Relaxed crystal structures

V3TcB4 (Imm2), relaxed in r2SCAN:
{"group": "Imm2", "cell": {"a": 3.009, "b": 2.992, "c": 16.249}, "sites": [["V", "2a", 0, 0, 0.574], ["V", "2b", 0, 0.5, 0.4301], ["Tc", "2a", 0, 0, 0.178], ["V", "2b", 0, 0.5, 0.8276], ["B", "2a", 0, 0, 0.0319], ["B", "2b", 0, 0.5, 0.9711], ["B", "2a", 0, 0, 0.726], ["B", "2b", 0, 0.5, 0.288]]}
